Relaxed crystal structures

Fe13Si2 (P-1), relaxed in r2SCAN:
{"group": "P-1", "cell": {"a": 4.66, "b": 6.386, "c": 6.41, "alpha": 66.38, "beta": 83.25, "gamma": 82.84}, "sites": [["Fe", "1a", 0, 0, 0], ["Fe", "2i", 0.0657, 0.7406, 0.3975], ["Fe", "2i", 0.1975, 0.2053, 0.1948], ["Fe", "2i", 0.2679, 0.9252, 0.6033], ["Fe", "2i", 0.3344, 0.6635, 0.0027], ["Fe", "2i", 0.3852, 0.401, 0.4038], ["Fe", "2i", 0.4684, 0.1318, 0.8007], ["Si", "2i", 0.1437, 0.4694, 0.7848]]}

Fe8Si (I4/mmm), relaxed in r2SCAN:
{"group": "I4/mmm", "cell": {"a": 7.33, "c": 3.929}, "sites": [["Fe", "8h", 0.3365, 0.3365, 0], ["Fe", "8i", 0.3289, 0, 0], ["Si", "2a", 0, 0, 0]]}
